Relaxed surfaces of HfSc2B6 (P6/mmm)

Miller indices refer to the conventional cell with roughly a = 3.1 Å, c = 10.6 Å. A slab's termination, or an adsorbate's site, needn't be the most stable one. Unless it was free, the lattice is the bulk crystal's, which may come from another functional.

A (10-13) slab (30 B, 5 Hf and 10 Sc atoms), relaxed in r2SCAN:
45
Lattice="3.1383 0 0 1.5691 13.3296 0 0 0 24.3377" pbc="T T F"
B 1.569 0.873 7.704
B 3.138 5.355 7.723
B 1.569 9.869 7.689
Sc 3.138 2.782 7.799
Sc 1.569 7.23 7.795
Hf 3.138 11.662 7.863
B 3.138 0.293 8.182
B 1.569 4.775 8.214
B 3.138 9.251 8.246
B 1.569 3.583 9.643
B 1.569 12.461 9.649
B 3.138 8.068 9.655
Sc 1.569 1.118 10.056
Sc 3.138 5.568 10.057
Hf 1.569 9.989 10.062
B 3.138 3.053 10.354
B 1.569 7.517 10.371
B 3.138 11.918 10.35
B 3.138 1.946 11.809
B 1.569 6.409 11.811
B 3.138 10.826 11.814
Sc 1.569 3.904 12.163
Hf 3.138 8.342 12.169
Sc 1.569 12.781 12.175
B 1.569 1.409 12.529
B 3.138 5.858 12.524
B 1.569 10.276 12.527
B 1.569 0.301 13.984
B 3.138 4.767 13.988
B 1.569 9.167 13.967
Sc 3.138 2.237 14.282
Hf 1.569 6.696 14.275
Sc 3.138 11.116 14.281
B 1.569 4.224 14.688
B 3.138 8.616 14.682
B 1.569 13.102 14.695
B 3.138 7.433 16.091
B 1.569 11.909 16.123
B 1.569 3.061 16.155
Sc 1.569 0.573 16.538
Hf 3.138 5.022 16.474
Sc 1.569 9.454 16.542
B 3.138 2.482 16.633
B 1.569 6.816 16.648
B 3.138 11.33 16.614

A (0001) slab (12 B, 2 Hf and 4 Sc atoms), relaxed in r2SCAN with the first 8 atoms held:
18
Lattice="3.1383 0 0 0 5.4356 0 0 0 25.545" pbc="T T F"
Sc 0 0 11.014
Sc 1.569 2.718 11.014
B 1.569 0.906 12.789
B 0 1.812 12.789
B 0 3.624 12.789
B 1.569 4.53 12.789
Hf 0 0 14.53
Hf 1.569 2.718 14.53
Sc 0 0 7.684
B 1.569 0.941 9.259
B 0 1.817 9.271
B 0 3.618 9.271
B 1.569 4.494 9.259
B 1.569 0.898 16.25
B 0 1.79 16.267
B 0 3.646 16.267
B 1.569 4.538 16.25
Sc 1.569 2.718 17.881

A (11-26) slab (54 B, 9 Hf and 18 Sc atoms), relaxed in r2SCAN:
81
Lattice="5.4356 0 0 0 14.1364 0 0 0 24.3865" pbc="T T F"
Sc 2.718 3.703 7.487
Sc 2.718 8.46 7.514
Hf 2.718 13.121 7.568
B 1.912 1.291 7.692
B 3.524 1.291 7.692
B 1.915 6.015 7.705
B 3.521 6.015 7.705
B 1.884 10.834 7.698
B 3.552 10.834 7.698
B 0.892 0.219 8.63
B 4.544 0.219 8.63
Sc 0 2.575 8.606
Sc 0 7.31 8.631
Hf 0 12.016 8.636
B 0.887 4.979 8.656
B 4.549 4.979 8.656
B 0.914 9.731 8.679
B 4.522 9.731 8.679
B 1.811 3.931 9.831
B 3.624 3.931 9.831
Sc 2.718 1.58 9.916
Sc 2.718 6.303 9.925
B 1.81 8.66 9.85
B 3.626 8.66 9.85
Hf 2.718 10.993 9.942
B 1.819 13.339 9.851
B 3.617 13.339 9.851
Sc 0 0.526 10.992
B 0.892 2.882 11.005
B 4.543 2.882 11.005
Sc 0 5.247 10.993
B 0.9 7.609 11.015
B 4.536 7.609 11.015
Hf 0 9.937 11.018
B 0.894 12.288 11
B 4.541 12.288 11
B 1.803 1.843 12.193
B 3.632 1.843 12.193
Sc 2.718 4.202 12.174
B 1.801 6.564 12.193
B 3.635 6.564 12.193
Hf 2.718 8.911 12.193
B 1.801 11.258 12.194
B 3.635 11.258 12.194
Sc 2.718 13.62 12.213
B 0.892 0.804 13.382
B 4.543 0.804 13.382
Sc 0 3.16 13.395
B 0.894 5.535 13.387
B 4.541 5.535 13.387
Hf 0 7.885 13.369
B 0.9 10.214 13.371
B 4.536 10.214 13.371
Sc 0 12.575 13.393
Hf 2.718 6.83 14.445
Sc 2.718 2.106 14.471
B 1.819 4.484 14.535
B 3.617 4.484 14.535
B 1.81 9.162 14.536
B 3.626 9.162 14.536
Sc 2.718 11.52 14.461
B 1.811 13.892 14.555
B 3.624 13.892 14.555
B 0.914 8.091 15.708
B 4.522 8.091 15.708
B 0.887 12.844 15.731
B 4.549 12.844 15.731
Sc 0 1.111 15.781
B 0.892 3.467 15.756
B 4.544 3.467 15.756
Hf 0 5.806 15.751
Sc 0 10.512 15.755
B 1.912 2.395 16.695
B 3.524 2.395 16.695
B 1.884 6.988 16.689
B 3.552 6.988 16.689
B 1.915 11.807 16.681
B 3.521 11.807 16.681
Hf 2.718 4.701 16.819
Sc 2.718 9.362 16.872
Sc 2.718 14.119 16.899

A (10-12) slab (30 B, 5 Hf and 10 Sc atoms), relaxed in r2SCAN with the first 18 atoms held:
45
Lattice="3.1383 0 0 0 11.8636 0 0 0 27.0866" pbc="T T F"
B 0 3.026 11.534
Sc 1.569 5.003 11.534
B 0 6.996 11.542
Sc 0 0.634 12.339
B 1.569 2.611 12.339
B 1.569 10.505 12.332
Hf 1.569 8.128 13.145
B 0 10.09 13.137
B 0 6.166 13.152
B 1.569 1.781 13.95
Sc 0 3.758 13.95
B 1.569 5.751 13.958
B 0 9.26 14.747
B 0 1.366 14.755
Sc 1.569 11.253 14.755
B 1.569 4.92 15.568
Hf 0 6.883 15.56
B 1.569 8.845 15.553
Sc 0 3.059 7.532
B 1.569 1.239 7.701
B 0 0.735 8.287
Hf 1.569 10.611 8.313
B 0 8.815 8.464
Sc 0 6.267 9.076
B 1.569 8.304 9.121
B 1.569 4.254 9.153
B 0 3.865 9.91
B 0 11.723 9.919
Sc 1.569 1.88 9.986
B 1.569 7.39 10.717
B 1.569 11.311 10.706
Hf 0 9.362 10.777
Sc 1.569 2.512 16.324
B 0 0.539 16.411
B 0 4.534 16.364
B 1.569 0.15 17.196
B 1.569 7.93 17.16
Sc 0 9.924 17.205
B 0 7.431 17.839
B 0 3.712 17.988
Hf 1.569 5.665 17.987
B 1.569 3.247 18.583
Sc 0 1.482 18.88
B 1.569 11.21 18.918
B 0 11.014 19.321
